Relaxed structures from a DFT study of one He atom in fluorosilicate glass (SiOF) with 7% F (modelled as Si36F8O68)

They can include metastable forms, forms that only their symmetry keeps from distorting, and reference structures, such as a clean host or a free molecule. Many lattices were held, and may come from another functional. Learned potentials proposed many of the starting structures, and made any amorphous part.

A cell of the film with one added He (8 F, 1 He, 68 O and 36 Si atoms), relaxed in r2SCAN+rVV10:
113
Lattice="11.9523 0.2526 0.0195 0.2552 12.1574 0.1109 0.0205 0.1107 12.0461" pbc="T T T"
O 4.251 2.714 0.033
Si 3.596 1.247 0.151
O 8.883 10.145 0.183
F 4.389 6.908 0.395
He 1.521 5.185 0.476
O 1.058 8.781 0.652
Si 7.447 10.055 0.932
O 9.393 1.024 1.003
O 7.931 6.276 0.958
O 10.548 8.268 1.123
O 3.858 10.443 1.077
O 3.437 0.792 1.705
O 7.414 8.684 1.772
Si 11.911 8.812 1.833
O 7.235 11.264 1.984
Si 7.601 7.165 2.265
Si 3.406 11.425 2.298
O 11.515 10.237 2.498
Si 9.791 1.072 2.562
O 11.348 0.691 2.747
O 1.86 11.212 2.682
O 6.207 6.699 2.947
O 0.598 7.584 2.923
O 9.518 2.537 3.176
F 3.52 4.382 3.222
Si 0.349 11.193 3.217
O 8.775 7.061 3.37
Si 7.695 11.511 3.511
O 9.165 12.161 3.517
O 4.254 11.079 3.62
F 6.408 0.358 4.046
O 4.433 8.482 3.974
Si 5.46 7.257 4.27
O 11.072 6.249 4.386
Si 0.222 7.165 4.435
O 7.711 10.141 4.36
O 9.013 4.706 4.508
Si 9.095 3.114 4.618
Si 9.469 6.235 4.566
Si 4.029 4.554 4.704
Si 4.245 9.914 4.727
O 12.185 11.216 4.833
O 4.658 6.024 4.915
O 7.622 2.603 5.037
O 5.112 3.405 4.997
O 1.503 6.622 5.245
O 11.541 8.682 5.229
O 6.591 7.882 5.269
Si 6.912 9.443 5.592
O 2.885 9.905 5.582
O 2.791 4.402 5.726
O 5.476 10.177 5.747
O 10.133 2.627 5.75
Si 6.431 3.246 5.896
Si 11.684 10.132 5.921
O 9.121 6.893 5.997
F 6.875 4.699 6.383
Si 1.86 5.535 6.387
O 10.241 10.534 6.523
O 0.041 0.986 6.9
O 7.762 9.624 6.93
O 0.549 4.866 7.025
O 0.809 9.806 7.116
Si 2.387 10.184 7.092
Si 10.618 2.062 7.174
O 6.151 2.376 7.21
O 2.533 11.76 7.449
F 2.648 6.29 7.532
Si 9.243 6.959 7.598
Si 9.213 9.876 7.59
F 2.241 2.151 7.695
Si 1.368 0.839 7.811
O 9.502 1.126 7.863
O 9.765 8.424 8.054
O 3.256 9.303 8.124
O 10.94 3.302 8.169
Si 11.467 4.819 8.241
O 10.238 5.838 8.156
F 7.809 6.732 8.221
Si 6.56 2.288 8.761
O 9.033 10.882 8.831
Si 8.709 0.307 9.021
O 7.159 0.805 9.048
O 7.746 3.352 9.153
O 0.873 0.673 9.324
F 0.241 4.757 9.609
O 5.268 2.678 9.659
Si 3.286 8.941 9.698
O 4.038 7.532 9.943
O 1.734 8.92 10.172
O 9.377 0.536 10.467
O 4.061 10.104 10.51
O 8.538 5.412 10.639
Si 8.114 3.866 10.659
O 4.693 5.08 10.727
Si 0.862 0.588 10.928
O 6.479 7.059 10.908
O 11.148 9.605 10.931
Si 5.225 3.578 11.019
Si 4.914 6.662 10.978
O 9.006 7.922 11.08
O 9.349 3.044 11.264
Si 0.775 9.597 11.271
O 4.561 0.259 11.446
Si 7.982 6.71 11.407
O 1.08 11.177 11.431
O 2.156 1.331 11.513
O 11.523 1.594 11.539
Si 9.915 1.57 11.579
O 6.763 3.671 11.56
Si 9.907 9.042 11.821
Si 4.761 10.806 11.772
O 6.258 10.217 11.914

A cell of the film with one added He (8 F, 1 He, 68 O and 36 Si atoms), relaxed in r2SCAN+rVV10:
113
Lattice="11.9523 0.2526 0.0195 0.2552 12.1574 0.1109 0.0205 0.1107 12.0461" pbc="T T T"
Si 3.602 1.249 0.144
O 8.887 10.148 0.187
F 4.392 6.918 0.386
O 1.063 8.778 0.648
Si 7.448 10.058 0.932
O 9.392 1.029 0.998
O 7.93 6.28 0.953
O 10.552 8.267 1.119
O 3.858 10.444 1.066
O 3.444 0.793 1.699
O 7.413 8.687 1.772
Si 11.916 8.81 1.829
O 7.233 11.267 1.983
He 6.408 3.14 2.345
Si 7.602 7.167 2.263
Si 3.409 11.425 2.289
O 11.52 10.236 2.492
Si 9.793 1.074 2.555
O 11.35 0.691 2.736
O 1.864 11.215 2.677
O 6.209 6.698 2.948
O 0.603 7.582 2.919
O 9.523 2.539 3.171
F 3.516 4.387 3.235
Si 0.352 11.195 3.209
O 8.778 7.062 3.365
Si 7.695 11.516 3.508
O 9.165 12.166 3.511
O 4.26 11.075 3.609
F 6.409 0.363 4.045
O 4.433 8.479 3.976
Si 5.465 7.257 4.271
O 11.075 6.251 4.383
Si 0.227 7.165 4.432
O 7.714 10.147 4.359
O 9.017 4.707 4.503
Si 9.099 3.115 4.613
Si 9.472 6.236 4.561
Si 4.033 4.557 4.715
Si 4.246 9.914 4.721
O 12.184 11.221 4.825
O 4.667 6.024 4.922
O 7.626 2.604 5.032
O 5.113 3.404 5.003
O 1.507 6.621 5.243
O 11.547 8.684 5.224
O 6.596 7.886 5.266
Si 6.914 9.448 5.59
O 2.885 9.914 5.575
O 10.138 2.627 5.745
O 2.8 4.409 5.743
O 5.477 10.179 5.743
Si 6.437 3.246 5.894
Si 11.685 10.136 5.914
O 9.124 6.894 5.993
F 6.883 4.699 6.379
Si 1.862 5.543 6.393
O 10.241 10.534 6.516
O 0.051 0.997 6.897
O 7.762 9.631 6.929
O 0.551 4.873 7.029
O 0.81 9.814 7.109
Si 2.389 10.19 7.086
Si 10.623 2.066 7.169
O 6.162 2.374 7.208
O 2.537 11.765 7.449
F 2.642 6.307 7.537
Si 9.242 6.961 7.594
Si 9.215 9.879 7.586
F 2.25 2.155 7.71
Si 1.372 0.843 7.814
O 9.509 1.125 7.858
O 9.764 8.426 8.05
O 3.256 9.306 8.116
O 10.938 3.307 8.166
Si 11.466 4.823 8.242
O 10.236 5.842 8.155
F 7.807 6.734 8.214
Si 6.569 2.29 8.758
O 9.04 10.884 8.828
Si 8.717 0.309 9.018
O 7.168 0.808 9.048
O 7.756 3.354 9.148
O 0.87 0.67 9.324
F 0.236 4.759 9.612
O 5.276 2.683 9.653
Si 3.289 8.944 9.69
O 4.04 7.534 9.932
O 1.738 8.926 10.168
O 9.386 0.542 10.462
O 4.069 10.105 10.5
O 8.546 5.418 10.634
Si 8.122 3.872 10.653
O 4.695 5.083 10.724
Si 0.865 0.59 10.929
O 6.482 7.062 10.899
O 11.152 9.61 10.932
Si 5.231 3.583 11.013
Si 4.916 6.666 10.97
O 9.007 7.929 11.078
O 9.356 3.05 11.26
Si 0.78 9.6 11.27
O 4.566 0.26 11.437
Si 7.984 6.715 11.402
O 1.085 11.18 11.435
O 2.161 1.335 11.508
O 11.528 1.597 11.543
Si 9.92 1.575 11.576
O 6.769 3.679 11.551
Si 9.911 9.046 11.82
Si 4.765 10.807 11.764
O 6.263 10.219 11.911
O 4.281 2.825 12.073

A cell of the film with one added He (8 F, 1 He, 68 O and 36 Si atoms), relaxed in r2SCAN+rVV10:
113
Lattice="11.9523 0.2526 0.0195 0.2552 12.1574 0.1109 0.0205 0.1107 12.0461" pbc="T T T"
O 4.274 2.702 0.032
Si 3.612 1.239 0.148
O 8.887 10.153 0.176
F 4.402 6.913 0.386
O 1.061 8.786 0.647
O 7.938 6.286 0.947
Si 7.452 10.058 0.927
O 9.4 1.024 0.991
O 10.55 8.271 1.111
O 3.861 10.433 1.07
He 10.811 5.012 1.318
O 3.452 0.782 1.702
O 7.431 8.692 1.775
Si 11.912 8.812 1.826
O 7.232 11.269 1.974
Si 7.613 7.169 2.259
Si 3.411 11.416 2.291
O 11.515 10.236 2.495
Si 9.794 1.072 2.55
O 11.35 0.689 2.74
O 1.862 11.211 2.67
O 6.218 6.702 2.94
O 0.6 7.581 2.912
O 9.523 2.538 3.164
F 3.566 4.379 3.193
Si 0.353 11.193 3.209
O 8.788 7.058 3.362
Si 7.69 11.52 3.501
O 9.162 12.165 3.505
O 4.254 11.065 3.614
F 6.404 0.371 4.031
O 4.433 8.47 3.977
Si 5.472 7.253 4.265
O 11.084 6.247 4.383
Si 0.236 7.162 4.427
O 7.704 10.154 4.356
O 9.024 4.703 4.501
Si 9.112 3.112 4.61
Si 9.481 6.232 4.559
Si 4.054 4.545 4.683
Si 4.243 9.903 4.726
O 0.24 10.964 4.805
O 4.679 6.014 4.91
O 7.645 2.595 5.045
O 5.135 3.395 4.982
O 1.521 6.616 5.228
O 11.562 8.678 5.226
O 6.602 7.883 5.26
Si 6.913 9.446 5.588
O 2.882 9.9 5.579
O 10.162 2.626 5.732
O 2.801 4.387 5.688
O 5.472 10.169 5.748
Si 6.448 3.245 5.89
Si 11.692 10.133 5.913
O 9.133 6.892 5.99
F 6.889 4.7 6.369
Si 1.884 5.524 6.362
O 10.242 10.53 6.503
O 0.069 0.995 6.892
O 7.765 9.627 6.925
O 0.576 4.86 7.012
O 0.808 9.817 7.115
Si 2.39 10.183 7.09
Si 10.641 2.065 7.16
O 6.159 2.384 7.208
F 2.689 6.271 7.501
O 2.549 11.756 7.454
Si 9.261 6.959 7.59
Si 9.22 9.878 7.578
F 2.275 2.149 7.691
Si 1.391 0.843 7.808
O 9.525 1.127 7.847
O 9.772 8.428 8.046
O 10.27 5.849 8.146
O 3.256 9.293 8.118
O 10.952 3.309 8.156
Si 11.492 4.821 8.228
F 7.831 6.719 8.217
Si 6.577 2.292 8.756
O 9.05 10.887 8.818
Si 8.73 0.312 9.007
O 7.181 0.81 9.034
O 7.761 3.357 9.148
O 0.888 0.69 9.32
F 0.268 4.753 9.595
O 5.286 2.674 9.659
Si 3.29 8.931 9.692
O 4.041 7.521 9.933
O 1.738 8.912 10.169
O 9.398 0.543 10.452
O 4.068 10.092 10.503
O 8.556 5.417 10.635
Si 8.131 3.871 10.653
O 4.703 5.074 10.729
Si 0.876 0.592 10.924
O 6.487 7.056 10.892
O 11.154 9.614 10.924
Si 5.243 3.575 11.019
Si 4.922 6.657 10.97
O 9.008 7.932 11.068
O 9.367 3.048 11.256
Si 0.781 9.599 11.263
O 4.569 0.247 11.439
Si 7.99 6.716 11.396
O 1.094 11.178 11.415
O 2.17 1.332 11.515
O 11.538 1.595 11.54
Si 9.93 1.573 11.57
O 6.781 3.676 11.557
Si 9.911 9.05 11.811
Si 4.766 10.794 11.766
O 6.263 10.204 11.91

A cell of the film with one added He (8 F, 1 He, 68 O and 36 Si atoms), relaxed in r2SCAN+rVV10:
113
Lattice="11.9523 0.2526 0.0195 0.2552 12.1574 0.1109 0.0205 0.1107 12.0461" pbc="T T T"
Si 3.599 1.25 0.145
O 8.886 10.151 0.18
F 4.386 6.913 0.386
O 1.059 8.781 0.646
Si 7.45 10.06 0.927
O 9.394 1.028 0.997
O 7.935 6.282 0.952
O 10.548 8.269 1.115
O 3.859 10.445 1.068
O 3.439 0.792 1.7
O 7.417 8.69 1.767
Si 11.911 8.811 1.827
O 7.236 11.269 1.979
Si 7.605 7.17 2.26
Si 3.407 11.425 2.29
O 11.516 10.236 2.493
Si 9.794 1.073 2.556
O 11.351 0.69 2.737
O 1.861 11.21 2.675
O 6.21 6.703 2.941
O 0.597 7.582 2.916
O 9.524 2.538 3.173
F 3.494 4.378 3.244
Si 0.351 11.193 3.209
O 8.778 7.066 3.366
Si 7.695 11.515 3.506
O 9.166 12.164 3.511
O 4.256 11.078 3.611
F 6.409 0.361 4.043
O 4.433 8.48 3.971
Si 5.464 7.258 4.264
O 11.072 6.25 4.385
Si 0.225 7.164 4.43
O 7.712 10.145 4.355
He 2.157 1.597 4.543
O 9.011 4.709 4.498
Si 9.096 3.117 4.612
Si 9.469 6.237 4.561
Si 4.028 4.556 4.716
Si 4.245 9.914 4.72
O 12.184 11.219 4.826
O 4.664 6.024 4.91
O 7.623 2.605 5.029
O 5.111 3.403 4.997
O 1.506 6.618 5.237
O 11.548 8.682 5.225
O 6.594 7.884 5.262
Si 6.913 9.445 5.587
O 2.885 9.91 5.574
O 10.133 2.634 5.748
O 5.476 10.178 5.741
O 2.806 4.415 5.76
Si 6.433 3.246 5.892
Si 11.686 10.134 5.915
O 9.121 6.892 5.994
F 6.877 4.698 6.379
Si 1.862 5.549 6.397
O 10.242 10.533 6.517
O 0.043 0.991 6.896
O 7.762 9.628 6.925
O 0.551 4.88 7.034
O 0.811 9.813 7.11
Si 2.389 10.191 7.085
Si 10.62 2.067 7.17
O 6.158 2.374 7.206
O 2.537 11.767 7.441
F 2.636 6.326 7.537
Si 9.24 6.96 7.595
Si 9.214 9.877 7.585
F 2.242 2.158 7.693
Si 1.37 0.844 7.806
O 9.503 1.129 7.858
O 9.762 8.425 8.05
O 3.258 9.31 8.116
O 10.943 3.306 8.167
Si 11.465 4.824 8.245
O 10.232 5.839 8.156
F 7.804 6.734 8.216
Si 6.564 2.29 8.757
O 9.036 10.885 8.825
Si 8.712 0.31 9.017
O 7.163 0.808 9.047
O 7.749 3.354 9.15
O 0.876 0.673 9.319
F 0.232 4.76 9.616
O 5.271 2.682 9.653
Si 3.289 8.946 9.69
O 4.04 7.536 9.933
O 1.738 8.926 10.167
O 9.382 0.54 10.461
O 4.067 10.108 10.501
O 8.541 5.417 10.634
Si 8.117 3.871 10.654
O 4.693 5.083 10.721
Si 0.864 0.591 10.924
O 6.479 7.062 10.904
O 11.151 9.609 10.925
Si 5.227 3.582 11.014
Si 4.914 6.666 10.971
O 9.004 7.929 11.073
O 9.351 3.048 11.26
Si 0.777 9.601 11.266
O 4.563 0.263 11.439
Si 7.983 6.716 11.402
O 1.081 11.181 11.43
O 2.159 1.335 11.508
O 11.526 1.599 11.535
Si 9.918 1.575 11.574
O 6.765 3.676 11.555
Si 9.909 9.046 11.814
Si 4.765 10.809 11.764
O 6.262 10.222 11.908
O 4.277 2.827 12.075

A cell of the film with one added He (8 F, 1 He, 68 O and 36 Si atoms), relaxed in r2SCAN+rVV10:
113
Lattice="11.9523 0.2526 0.0195 0.2552 12.1574 0.1109 0.0205 0.1107 12.0461" pbc="T T T"
Si 3.605 1.241 0.117
O 8.881 10.166 0.177
F 4.394 6.926 0.376
O 1.051 8.78 0.638
O 7.92 6.303 0.939
Si 7.444 10.07 0.923
O 9.39 1.041 0.98
O 10.538 8.271 1.1
O 3.853 10.436 1.054
O 3.424 0.787 1.67
O 7.418 8.708 1.777
Si 11.9 8.809 1.816
O 7.219 11.286 1.964
Si 7.6 7.184 2.254
Si 3.394 11.421 2.269
Si 9.787 1.086 2.538
O 11.502 10.233 2.483
O 11.34 0.69 2.724
O 1.848 11.208 2.652
O 6.207 6.714 2.938
O 0.586 7.578 2.903
O 9.53 2.555 3.151
F 3.507 4.401 3.249
Si 0.34 11.193 3.194
O 8.78 7.073 3.351
Si 7.677 11.539 3.49
O 9.148 12.189 3.495
O 4.239 11.08 3.594
F 6.387 0.386 4.02
O 4.422 8.483 3.967
Si 5.464 7.27 4.262
O 7.701 10.174 4.346
O 11.069 6.249 4.381
Si 0.221 7.164 4.419
O 9.004 4.718 4.485
Si 9.1 3.127 4.593
Si 9.465 6.245 4.55
Si 4.038 4.57 4.724
Si 4.232 9.921 4.709
O 12.18 11.22 4.811
O 4.679 6.035 4.924
O 7.628 2.608 5.009
O 5.116 3.412 5.002
O 1.507 6.62 5.221
O 11.545 8.683 5.213
O 6.595 7.907 5.251
Si 6.905 9.47 5.576
O 2.874 9.918 5.567
O 10.14 2.648 5.726
O 5.463 10.193 5.726
O 2.813 4.426 5.765
Si 6.446 3.25 5.882
Si 11.679 10.137 5.899
O 9.112 6.904 5.979
F 6.895 4.7 6.37
Si 1.862 5.561 6.39
O 10.232 10.537 6.491
O 0.064 1.028 6.871
O 7.749 9.656 6.917
O 0.552 4.891 7.027
Si 10.631 2.085 7.149
O 0.797 9.817 7.1
Si 2.377 10.192 7.078
O 6.184 2.373 7.195
O 2.525 11.765 7.445
F 2.628 6.348 7.529
Si 9.231 6.973 7.58
Si 9.207 9.893 7.569
F 2.26 2.149 7.748
Si 1.365 0.846 7.812
O 9.524 1.136 7.835
O 9.75 8.439 8.034
O 10.229 5.856 8.14
O 3.246 9.305 8.106
O 10.937 3.323 8.151
Si 11.46 4.84 8.233
F 7.797 6.744 8.203
He 5.308 11.539 8.24
Si 6.587 2.307 8.748
O 9.047 10.9 8.811
Si 8.742 0.324 9.006
O 7.199 0.836 9.059
O 7.761 3.387 9.132
O 0.825 0.656 9.308
O 5.287 2.693 9.636
F 0.22 4.775 9.608
Si 3.278 8.94 9.679
O 4.024 7.527 9.923
O 1.726 8.931 10.158
O 9.431 0.547 10.442
O 4.063 10.095 10.49
Si 8.129 3.888 10.642
O 8.554 5.434 10.633
O 4.69 5.083 10.721
Si 0.861 0.592 10.915
O 6.474 7.063 10.876
O 11.144 9.624 10.92
Si 5.237 3.584 11.001
Si 4.91 6.667 10.959
O 8.989 7.952 11.058
O 9.363 3.057 11.239
Si 0.771 9.607 11.261
O 4.572 0.248 11.422
Si 7.977 6.731 11.387
O 1.082 11.185 11.434
O 2.175 1.334 11.457
O 6.776 3.687 11.54
Si 9.935 1.588 11.564
O 11.544 1.616 11.553
Si 9.9 9.061 11.805
Si 4.762 10.796 11.752
O 6.258 10.206 11.9
O 4.29 2.814 12.055

A cell of the film with one added He (8 F, 1 He, 68 O and 36 Si atoms), relaxed in r2SCAN+rVV10:
113
Lattice="11.9523 0.2526 0.0195 0.2552 12.1574 0.1109 0.0205 0.1107 12.0461" pbc="T T T"
O 4.271 2.71 0.04
Si 3.619 1.242 0.16
O 8.914 10.137 0.2
F 4.412 6.906 0.403
O 1.087 8.765 0.668
Si 7.477 10.05 0.947
O 9.424 1.017 1.023
O 7.959 6.27 0.972
O 10.576 8.257 1.136
O 3.886 10.437 1.085
O 3.456 0.785 1.714
O 7.437 8.677 1.784
Si 11.939 8.798 1.849
O 7.268 11.257 2.001
Si 7.629 7.159 2.28
Si 3.433 11.415 2.307
O 11.543 10.225 2.512
Si 9.824 1.063 2.581
O 1.889 11.196 2.698
O 11.381 0.68 2.763
O 0.623 7.57 2.94
O 6.236 6.69 2.965
O 9.555 2.527 3.199
Si 0.378 11.18 3.231
F 3.513 4.372 3.272
O 8.804 7.059 3.384
Si 7.726 11.502 3.528
O 9.196 12.153 3.536
O 4.287 11.069 3.626
O 4.462 8.472 3.989
F 6.439 0.346 4.066
Si 5.49 7.248 4.287
O 11.096 6.237 4.404
O 7.743 10.13 4.375
O 9.032 4.701 4.517
Si 0.248 7.152 4.453
He 2.168 1.434 4.556
Si 9.119 3.109 4.635
Si 9.493 6.228 4.58
Si 4.05 4.55 4.743
Si 4.274 9.906 4.736
O 0.258 10.951 4.828
O 4.688 6.017 4.936
O 7.643 2.597 5.043
O 5.131 3.395 5.021
O 11.567 8.669 5.246
O 1.527 6.607 5.263
O 6.619 7.875 5.286
Si 6.94 9.436 5.607
O 2.914 9.9 5.591
O 10.151 2.632 5.778
O 2.829 4.407 5.789
O 5.505 10.172 5.758
Si 6.456 3.235 5.911
Si 11.711 10.12 5.937
O 9.145 6.885 6.012
F 6.902 4.686 6.399
Si 1.882 5.54 6.424
O 10.27 10.522 6.543
O 0.068 0.99 6.915
O 7.788 9.62 6.947
O 0.572 4.867 7.059
O 0.84 9.797 7.128
Si 2.417 10.182 7.1
Si 10.643 2.06 7.197
O 6.185 2.36 7.224
O 2.559 11.76 7.451
F 2.651 6.318 7.566
Si 9.259 6.95 7.613
Si 9.239 9.867 7.609
F 2.267 2.144 7.739
Si 1.391 0.83 7.829
O 9.53 1.117 7.884
O 9.784 8.413 8.073
O 3.287 9.306 8.135
O 10.966 3.295 8.198
O 10.248 5.825 8.174
F 7.822 6.726 8.231
Si 11.484 4.815 8.27
Si 6.588 2.278 8.776
O 9.061 10.873 8.85
Si 8.735 0.298 9.041
O 7.185 0.795 9.067
O 7.775 3.34 9.171
O 0.891 0.64 9.338
F 0.247 4.761 9.641
O 5.294 2.674 9.669
Si 3.318 8.941 9.708
O 4.069 7.531 9.95
O 1.767 8.92 10.188
O 9.398 0.53 10.488
O 4.096 10.102 10.518
Si 8.138 3.859 10.676
O 4.718 5.077 10.736
O 8.562 5.405 10.653
Si 0.885 0.575 10.943
O 6.506 7.054 10.922
O 11.179 9.595 10.947
Si 5.247 3.574 11.029
Si 4.94 6.659 10.988
O 9.033 7.915 11.094
O 9.371 3.037 11.286
Si 0.805 9.588 11.29
Si 8.009 6.704 11.422
O 4.59 0.257 11.459
O 2.181 1.324 11.519
O 11.548 1.589 11.55
O 1.104 11.168 11.462
Si 9.94 1.564 11.597
O 6.784 3.666 11.573
Si 9.937 9.033 11.835
Si 4.792 10.803 11.783
O 6.291 10.217 11.927
